Relaxed structures from a DFT study of Ru at the coincidence interface of Cu(111) with Ti(0001)

They can include metastable forms and reference structures, such as a clean host or a free molecule. Learned potentials proposed many of the starting structures, and made any amorphous part.

A slab (Cu84RuTi36, net moment 5.7 μB), relaxed in r2SCAN with the first 21 atoms held:
121
Lattice="7.5846 4.379 0 -7.5846 4.379 0 0 0 34.55" pbc="T T F"
Ti -0.796 1.485 13.37
Ti -3.325 2.944 13.371
Ti 1.732 2.944 13.371
Ti -5.853 4.404 13.387
Ti -0.796 4.404 13.387
Ti 4.26 4.404 13.387
Ti -3.324 5.863 13.37
Ti 1.732 5.863 13.37
Ti -0.796 7.323 13.371
Cu -2.06 2.221 15.617
Cu 0.474 2.211 15.617
Cu 2.997 2.221 15.617
Cu -3.33 4.401 15.617
Cu 1.726 4.401 15.617
Cu 6.783 4.401 15.617
Cu -2.054 6.59 15.617
Cu 0.468 6.6 15.617
Cu 3.002 6.59 15.617
Cu -5.853 4.404 15.825
Cu -0.796 4.404 15.825
Cu 4.26 4.404 15.825
Ru 3.672 3.405 4.942
Ti 2.638 1.592 6.393
Ti 5 5.685 6.356
Ti 0.058 5.881 6.415
Ti -5.012 2.995 6.488
Ti 0.049 2.956 6.491
Ti -7.49 4.427 6.495
Ti -2.468 4.405 6.498
Ti 5.112 2.954 6.66
Ti 2.58 4.417 6.673
Ti -0.876 1.48 8.634
Ti -3.294 2.866 8.636
Ti -5.819 4.451 8.675
Ti -0.757 4.46 8.667
Ti 1.681 5.927 8.72
Ti -0.721 7.306 8.719
Ti 1.708 2.864 8.754
Ti 4.287 4.436 8.845
Ti -3.377 5.808 8.751
Ti -2.486 1.473 11.149
Ti -5.008 2.963 11.133
Ti 0.029 2.95 11.148
Ti -7.521 4.413 11.132
Ti -2.464 4.388 11.147
Ti 2.575 4.403 11.143
Ti 0.04 5.852 11.145
Ti -2.479 7.322 11.146
Ti -5.011 5.858 11.153
Cu -0.792 1.486 17.744
Cu -3.32 5.865 17.744
Cu 1.736 5.865 17.743
Cu 1.736 1.505 17.785
Cu -4.569 3.666 17.784
Cu -2.073 3.666 17.786
Cu 0.488 3.666 17.785
Cu 2.983 3.666 17.786
Cu 5.544 3.666 17.784
Cu -0.792 5.884 17.785
Cu 4.264 5.884 17.785
Cu 0.455 8.045 17.786
Cu 0.47 0.758 19.836
Cu -0.792 2.943 19.836
Cu 4.264 2.943 19.836
Cu -4.583 5.137 19.835
Cu -2.058 5.137 19.836
Cu 0.474 5.137 19.836
Cu 2.998 5.137 19.836
Cu 5.53 5.137 19.835
Cu 1.736 7.322 19.836
Cu -3.321 2.946 19.853
Cu 1.736 2.946 19.853
Cu -0.792 7.325 19.854
Cu -2.056 2.215 21.907
Cu 0.47 2.215 21.906
Cu 3.001 2.215 21.907
Cu -5.849 4.405 21.902
Cu -3.321 4.407 21.907
Cu -0.793 4.405 21.902
Cu 1.735 4.407 21.907
Cu 4.263 4.405 21.902
Cu 6.791 4.407 21.907
Cu -2.058 6.594 21.906
Cu 0.472 6.594 21.907
Cu 2.998 6.594 21.906
Cu -0.79 1.488 23.973
Cu 1.738 1.487 23.971
Cu -4.583 3.677 23.971
Cu -2.054 3.677 23.971
Cu 0.474 3.677 23.971
Cu 3.002 3.677 23.971
Cu 5.53 3.677 23.971
Cu -3.318 5.867 23.973
Cu -0.79 5.866 23.971
Cu 1.738 5.867 23.973
Cu 4.266 5.866 23.971
Cu 0.474 8.056 23.971
Cu 0.477 0.759 26.03
Cu -3.315 2.949 26.03
Cu -0.787 2.949 26.03
Cu 1.741 2.949 26.03
Cu 4.269 2.949 26.03
Cu -4.579 5.139 26.03
Cu -2.051 5.138 26.03
Cu 0.477 5.139 26.03
Cu 3.005 5.138 26.03
Cu 5.533 5.139 26.03
Cu -0.787 7.328 26.03
Cu 1.741 7.328 26.03
Cu -2.052 2.219 28.072
Cu 0.477 2.219 28.072
Cu 3.005 2.219 28.072
Cu -5.844 4.409 28.072
Cu -3.316 4.409 28.072
Cu -0.787 4.409 28.072
Cu 1.741 4.409 28.072
Cu 4.269 4.409 28.072
Cu 6.797 4.409 28.072
Cu -2.052 6.598 28.072
Cu 0.477 6.598 28.072
Cu 3.005 6.598 28.072

A slab (Cu83RuTi36, net moment 9.8 μB), relaxed in r2SCAN with the first 21 atoms held:
120
Lattice="7.5846 4.379 0 -7.5846 4.379 0 0 0 34.55" pbc="T T F"
Ti -0.796 1.485 13.37
Ti -3.325 2.944 13.371
Ti 1.732 2.944 13.371
Ti -5.853 4.404 13.387
Ti -0.796 4.404 13.387
Ti 4.26 4.404 13.387
Ti -3.324 5.863 13.37
Ti 1.732 5.863 13.37
Ti -0.796 7.323 13.371
Cu -2.06 2.221 15.617
Cu 0.474 2.211 15.617
Cu 2.997 2.221 15.617
Cu -3.33 4.401 15.617
Cu 1.726 4.401 15.617
Cu 6.783 4.401 15.617
Cu -2.054 6.59 15.617
Cu 0.468 6.6 15.617
Cu 3.002 6.59 15.617
Cu -5.853 4.404 15.825
Cu -0.796 4.404 15.825
Cu 4.26 4.404 15.825
Ti 0.044 0.025 6.496
Ti -2.479 1.487 6.495
Ti 2.577 1.487 6.496
Ti -5.008 2.94 6.492
Ti 0.049 2.941 6.492
Ti -2.485 4.404 6.497
Ti 2.572 4.403 6.498
Ti 0.049 5.865 6.495
Ti -2.479 7.32 6.491
Ti -0.795 1.486 8.696
Ti -3.327 2.943 8.696
Ti 1.73 2.943 8.696
Ti -5.851 4.402 8.69
Ti -0.794 4.402 8.69
Ti 4.263 4.402 8.691
Ti -3.323 5.866 8.696
Ti 1.732 5.866 8.697
Ti -0.798 7.322 8.695
Ti -2.49 1.468 11.146
Ti -5.017 2.959 11.145
Ti 0.039 2.96 11.145
Ti 5.095 2.959 11.145
Ti -7.518 4.402 11.145
Ti -2.462 4.402 11.146
Ti 2.595 4.402 11.146
Ti -5.018 5.846 11.146
Ti 0.038 5.847 11.146
Cu -0.793 1.486 17.741
Cu -3.321 5.866 17.744
Cu 1.735 5.865 17.743
Cu 1.735 1.506 17.783
Cu -4.569 3.666 17.785
Cu -2.075 3.667 17.784
Cu 0.488 3.666 17.783
Cu 2.982 3.667 17.786
Cu 5.543 3.666 17.785
Cu -0.793 5.884 17.784
Cu 4.264 5.885 17.783
Cu 0.454 8.046 17.786
Cu 0.469 0.759 19.834
Cu -0.792 2.944 19.831
Cu 4.264 2.944 19.838
Cu -4.585 5.139 19.835
Cu -2.059 5.137 19.834
Cu 0.474 5.137 19.835
Cu 3 5.139 19.836
Cu 5.53 5.138 19.836
Cu 1.736 7.323 19.838
Cu -3.321 2.948 19.854
Cu 1.735 2.947 19.853
Cu -0.793 7.324 19.854
Cu -2.053 2.218 21.904
Cu 0.472 2.218 21.903
Cu 3 2.221 21.909
Cu -5.85 4.409 21.904
Cu -3.322 4.412 21.905
Cu -0.79 4.407 21.899
Cu 1.741 4.412 21.904
Cu 4.271 4.41 21.904
Cu 6.795 4.406 21.905
Cu -2.057 6.593 21.908
Cu 0.476 6.592 21.909
Cu 3.004 6.6 21.908
Cu -0.786 1.483 23.965
Cu 1.739 1.492 23.972
Cu -4.584 3.685 23.97
Cu -2.058 3.686 23.963
Cu 0.485 3.686 23.961
Cu 3.011 3.685 23.97
Cu 5.535 3.675 23.97
Cu -3.321 5.873 23.972
Cu -0.787 5.868 23.972
Cu 1.748 5.873 23.972
Cu 4.272 5.871 23.974
Cu 0.477 8.053 23.97
Cu 0.492 0.736 26.035
Cu -3.344 2.952 26.036
Cu 1.77 2.951 26.034
Cu 4.269 2.952 26.03
Cu -4.583 5.143 26.032
Cu 3.009 5.143 26.033
Cu 5.519 5.116 26.037
Cu -2.066 5.166 26.035
Cu 0.491 5.165 26.035
Cu -0.787 7.326 26.032
Cu 1.742 7.33 26.03
Ru -0.787 2.951 26.081
Cu -2.079 2.206 28.115
Cu 0.504 2.204 28.113
Cu 3.017 2.211 28.083
Cu -5.829 4.404 28.083
Cu -3.321 4.414 28.077
Cu -0.789 4.443 28.113
Cu 1.745 4.413 28.076
Cu 4.253 4.405 28.085
Cu 6.797 4.404 28.076
Cu -2.049 6.616 28.083
Cu 0.474 6.616 28.083
Cu 2.992 6.59 28.085

A slab (Cu83RuTi36, net moment 5.7 μB), relaxed in r2SCAN with the first 21 atoms held:
120
Lattice="7.5846 4.379 0 -7.5846 4.379 0 0 0 34.55" pbc="T T F"
Ti -0.796 1.485 13.37
Ti -3.325 2.944 13.371
Ti 1.732 2.944 13.371
Ti -5.853 4.404 13.387
Ti -0.796 4.404 13.387
Ti 4.26 4.404 13.387
Ti -3.324 5.863 13.37
Ti 1.732 5.863 13.37
Ti -0.796 7.323 13.371
Cu -2.06 2.221 15.617
Cu 0.474 2.211 15.617
Cu 2.997 2.221 15.617
Cu -3.33 4.401 15.617
Cu 1.726 4.401 15.617
Cu 6.783 4.401 15.617
Cu -2.054 6.59 15.617
Cu 0.468 6.6 15.617
Cu 3.002 6.59 15.617
Cu -5.853 4.404 15.825
Cu -0.796 4.404 15.825
Cu 4.26 4.404 15.825
Ru 1.124 1.958 4.946
Ti 0.103 0.133 6.39
Ti 2.465 4.226 6.365
Ti -2.479 4.42 6.415
Ti -2.477 1.504 6.489
Ti -4.994 2.941 6.505
Ti 0.039 5.923 6.486
Ti -2.432 7.348 6.501
Ti 2.577 1.499 6.653
Ti 0.052 2.961 6.689
Ti 4.178 4.407 8.633
Ti 1.754 5.782 8.638
Ti -3.283 3.001 8.675
Ti -5.908 4.351 8.746
Ti -0.852 4.474 8.719
Ti -3.256 5.848 8.716
Ti -0.762 7.371 8.682
Ti -0.826 1.399 8.758
Ti 1.764 2.972 8.859
Ti -5.023 2.945 11.146
Ti 0.01 2.959 11.137
Ti 5.092 2.967 11.13
Ti -2.46 4.411 11.145
Ti 2.6 4.415 11.149
Ti -5.003 5.82 11.147
Ti 0.049 5.848 11.134
Ti -2.498 1.459 11.15
Ti -7.509 4.415 11.152
Cu -0.793 1.486 17.743
Cu -3.321 5.865 17.742
Cu 1.735 5.865 17.742
Cu 1.735 1.505 17.785
Cu -4.569 3.666 17.783
Cu -2.074 3.666 17.786
Cu 0.487 3.666 17.785
Cu 2.982 3.666 17.787
Cu 5.543 3.665 17.784
Cu -0.793 5.885 17.784
Cu 4.263 5.884 17.784
Cu 0.455 8.045 17.786
Cu 0.469 0.759 19.838
Cu -0.792 2.943 19.838
Cu 4.263 2.942 19.835
Cu -4.583 5.137 19.836
Cu -2.057 5.136 19.835
Cu 0.473 5.138 19.836
Cu 2.996 5.137 19.835
Cu 5.529 5.136 19.835
Cu 1.736 7.324 19.835
Cu -3.32 2.945 19.852
Cu 1.734 2.946 19.855
Cu -0.793 7.327 19.853
Cu -2.055 2.213 21.908
Cu 0.469 2.215 21.913
Cu 2.999 2.214 21.908
Cu -5.848 4.407 21.904
Cu -3.319 4.405 21.903
Cu -0.791 4.406 21.904
Cu 1.733 4.407 21.908
Cu 4.26 4.404 21.898
Cu 6.79 4.409 21.908
Cu -2.059 6.595 21.903
Cu 0.472 6.597 21.903
Cu 2.998 6.594 21.903
Cu -0.786 1.49 23.982
Cu 1.737 1.489 23.98
Cu -4.579 3.68 23.966
Cu -2.047 3.674 23.969
Cu 0.474 3.676 23.98
Cu 2.997 3.674 23.97
Cu 5.527 3.679 23.965
Cu -3.317 5.863 23.967
Cu -0.786 5.87 23.966
Cu 1.736 5.87 23.967
Cu 4.266 5.864 23.965
Cu 0.475 8.065 23.969
Cu -3.313 2.95 26.016
Cu 4.266 2.95 26.016
Cu -4.589 5.143 26.026
Cu -2.052 5.136 26.016
Cu 0.476 5.129 26.026
Cu 3.004 5.136 26.016
Cu 5.542 5.144 26.026
Cu -0.786 7.33 26.016
Cu 1.738 7.33 26.016
Cu 0.477 0.783 26.065
Cu -0.767 2.938 26.065
Cu 1.721 2.938 26.064
Cu -2.077 2.218 28.037
Cu 3.028 2.217 28.037
Cu -5.831 4.388 28.038
Cu -0.799 4.431 28.038
Cu 1.75 4.431 28.037
Cu 6.783 4.388 28.037
Cu -3.314 4.407 28.066
Cu 4.265 4.407 28.065
Cu -2.052 6.598 28.072
Cu 0.476 6.601 28.066
Cu 3.004 6.598 28.072
